Relaxed structures: Hf2Mn3Fe

Films of Hf2Mn3Fe with (10-10) faces were cut to different thicknesses. Each has the bulk's composition, and bare surfaces. Indices refer to the conventional cell of the ordered crystal (P63/mmc). The in-plane lattice was held at the bulk's, and all atoms relaxed.

Hf2Mn3Fe (P63/mmc), spin-polarized, relaxed in PBEsol:
{"group": "P6_3/mmc", "cell": {"a": 4.801, "c": 8.091}, "sites": [["Fe", "2a", 0, 0, 0], ["Hf", "4f", "1/3", "2/3", 0.065], ["Mn", "6h", 0.1701, 0.3402, 0.75]]}

Hf2Mn3Fe (P63/mmc), spin-polarized, relaxed in r2SCAN+rVV10:
{"group": "P6_3/mmc", "cell": {"a": 5.139, "c": 8.256}, "sites": [["Fe", "2a", 0, 0, 0], ["Hf", "4f", "1/3", "2/3", 0.0622], ["Mn", "6h", 0.1669, 0.3339, 0.75]]}

The (10-10) surface of Hf2Mn3Fe (P63/mmc), 4.2 Å film, spin-polarized, relaxed in r2SCAN:
12
Lattice="5.1633 0 0 0 8.3348 0 0 0 15.8289" pbc="T T F"
Mn 2.582 2.084 6.254
Hf 0 0.514 6.602
Hf 0 3.653 6.602
Mn 1.283 6.251 7.355
Mn 3.88 6.251 7.355
Fe 2.582 0 7.914
Fe 2.582 4.167 7.914
Mn 1.283 2.084 8.474
Mn 3.88 2.084 8.474
Hf 0 4.682 9.227
Hf 0 7.821 9.227
Mn 2.582 6.251 9.575

The (10-10) surface of Hf2Mn3Fe (P63/mmc), 4.2 Å film, spin-polarized, relaxed in PBEsol:
12
Lattice="4.8007 0 0 0 8.0915 0 0 0 15.8289" pbc="T T F"
Mn 2.4 2.023 6.367
Hf 0 0.444 6.522
Hf 0 3.602 6.522
Mn 1.147 6.069 7.415
Mn 3.654 6.069 7.415
Fe 2.4 0 7.914
Fe 2.4 4.046 7.914
Mn 1.147 2.023 8.414
Mn 3.654 2.023 8.414
Hf 0 4.489 9.307
Hf 0 7.648 9.307
Mn 2.4 6.069 9.462

The (10-10) surface of Hf2Mn3Fe (P63/mmc), 8.3 Å film, spin-polarized, relaxed in r2SCAN (doubtful):
24
Lattice="5.1633 0 0 0 8.3348 0 0 0 19.9869" pbc="T T F"
Mn 2.582 2.084 6.301
Hf 0 0.553 6.582
Hf 0 3.614 6.582
Mn 1.273 6.251 7.093
Mn 3.89 6.251 7.093
Fe 2.582 0.037 7.937
Fe 2.582 4.13 7.937
Mn 1.299 2.084 8.551
Mn 3.864 2.084 8.551
Hf 0 4.7 9.282
Mn 2.582 6.251 9.28
Hf 0 7.802 9.282
Hf 2.582 0.533 10.705
Mn 0 2.084 10.707
Hf 2.582 3.634 10.705
Mn 1.282 6.251 11.436
Mn 3.881 6.251 11.436
Fe 0 4.205 12.05
Fe 0 8.298 12.05
Mn 1.308 2.084 12.894
Mn 3.855 2.084 12.894
Hf 2.582 4.721 13.404
Hf 2.582 7.782 13.404
Mn 0 6.251 13.686

The (10-10) surface of Hf2Mn3Fe (P63/mmc), 8.3 Å film, spin-polarized, relaxed in PBEsol:
24
Lattice="4.8007 0 0 0 8.0915 0 0 0 19.9869" pbc="T T F"
Mn 2.4 2.023 6.434
Hf 0 0.473 6.545
Hf 0 3.572 6.545
Mn 1.166 6.069 7.31
Mn 3.635 6.069 7.31
Fe 2.4 0.003 7.887
Fe 2.4 4.043 7.887
Mn 1.18 2.023 8.583
Mn 3.621 2.023 8.583
Hf 0 4.566 9.31
Hf 0 7.572 9.31
Mn 2.4 6.069 9.387
Mn 0 2.023 10.6
Hf 2.4 0.52 10.677
Hf 2.4 3.526 10.677
Mn 1.221 6.069 11.404
Mn 3.58 6.069 11.404
Fe 0 4.049 12.1
Fe 0 8.088 12.1
Mn 1.235 2.023 12.677
Mn 3.566 2.023 12.677
Hf 2.4 4.519 13.442
Hf 2.4 7.618 13.442
Mn 0 6.069 13.553

The (10-10) surface of Hf2Mn3Fe (P63/mmc), 12.5 Å film, spin-polarized, relaxed in r2SCAN:
36
Lattice="5.1633 0 0 0 8.3348 0 0 0 24.1449" pbc="T T F"
Mn 2.582 2.084 6.034
Hf 0 0.586 6.317
Hf 0 3.581 6.317
Mn 1.275 6.251 6.916
Mn 3.889 6.251 6.916
Fe 2.582 0.016 7.674
Fe 2.582 4.152 7.674
Mn 1.286 2.084 8.301
Mn 3.878 2.084 8.301
Hf 0 4.668 9.113
Mn 2.582 6.251 9.116
Hf 0 7.834 9.113
Hf 2.582 0.534 10.579
Mn 0 2.084 10.569
Hf 2.582 3.634 10.579
Mn 1.294 6.251 11.343
Mn 3.87 6.251 11.343
Fe 0 0 12.072
Fe 0 4.167 12.072
Mn 1.294 2.084 12.802
Mn 3.87 2.084 12.802
Hf 2.582 4.701 13.566
Mn 0 6.251 13.576
Hf 2.582 7.801 13.566
Hf 0 0.501 15.032
Mn 2.582 2.084 15.028
Hf 0 3.667 15.032
Mn 1.286 6.251 15.844
Mn 3.878 6.251 15.844
Fe 2.582 4.183 16.471
Fe 2.582 8.319 16.471
Mn 1.275 2.084 17.229
Mn 3.889 2.084 17.229
Hf 0 4.754 17.828
Hf 0 7.749 17.828
Mn 2.582 6.251 18.111

The (10-10) surface of Hf2Mn3Fe (P63/mmc), 12.5 Å film, spin-polarized, relaxed in PBEsol:
36
Lattice="4.8007 0 0 0 8.0915 0 0 0 24.1449" pbc="T T F"
Hf 0 0.478 6.546
Mn 2.4 2.023 6.453
Hf 0 3.567 6.546
Mn 1.164 6.069 7.305
Mn 3.637 6.069 7.305
Fe 2.4 0.003 7.897
Fe 2.4 4.042 7.897
Mn 1.172 2.023 8.59
Mn 3.629 2.023 8.59
Hf 0 4.559 9.309
Hf 0 7.579 9.309
Mn 2.4 6.069 9.361
Mn 0 2.023 10.63
Hf 2.4 0.535 10.686
Hf 2.4 3.511 10.686
Mn 1.215 6.069 11.374
Mn 3.586 6.069 11.374
Fe 0 0 12.072
Fe 0 4.046 12.072
Mn 1.215 2.023 12.771
Mn 3.586 2.023 12.771
Hf 2.4 4.58 13.459
Mn 0 6.069 13.514
Hf 2.4 7.557 13.459
Hf 0 0.513 14.836
Mn 2.4 2.023 14.784
Hf 0 3.533 14.836
Mn 1.172 6.069 15.555
Mn 3.629 6.069 15.555
Fe 2.4 4.049 16.248
Fe 2.4 8.088 16.248
Mn 1.164 2.023 16.84
Mn 3.637 2.023 16.84
Hf 0 4.524 17.599
Hf 0 7.613 17.599
Mn 2.4 6.069 17.692

The (10-10) surface of Hf2Mn3Fe (P63/mmc), 12.5 Å film, spin-polarized, relaxed in r2SCAN+rVV10:
36
Lattice="5.1386 0 0 0 8.2592 0 0 0 24.1449" pbc="T T F"
Mn 2.569 2.065 6.067
Hf 0 0.567 6.344
Hf 0 3.562 6.344
Mn 1.271 6.194 6.952
Mn 3.868 6.194 6.952
Fe 2.569 0.018 7.706
Fe 2.569 4.111 7.706
Mn 1.274 2.065 8.321
Mn 3.864 2.065 8.321
Hf 0 4.626 9.14
Mn 2.569 6.194 9.145
Hf 0 7.763 9.14
Hf 2.569 0.528 10.588
Mn 0 2.065 10.582
Hf 2.569 3.602 10.588
Mn 1.286 6.194 11.349
Mn 3.853 6.194 11.349
Fe 0 0 12.072
Fe 0 4.13 12.072
Mn 1.286 2.065 12.796
Mn 3.853 2.065 12.796
Hf 2.569 4.657 13.557
Mn 0 6.194 13.563
Hf 2.569 7.732 13.557
Hf 0 0.496 15.005
Mn 2.569 2.065 15
Hf 0 3.634 15.005
Mn 1.274 6.194 15.824
Mn 3.864 6.194 15.824
Fe 2.569 4.148 16.438
Fe 2.569 8.241 16.438
Mn 1.271 2.065 17.192
Mn 3.868 2.065 17.192
Hf 0 4.697 17.801
Hf 0 7.692 17.801
Mn 2.569 6.194 18.078
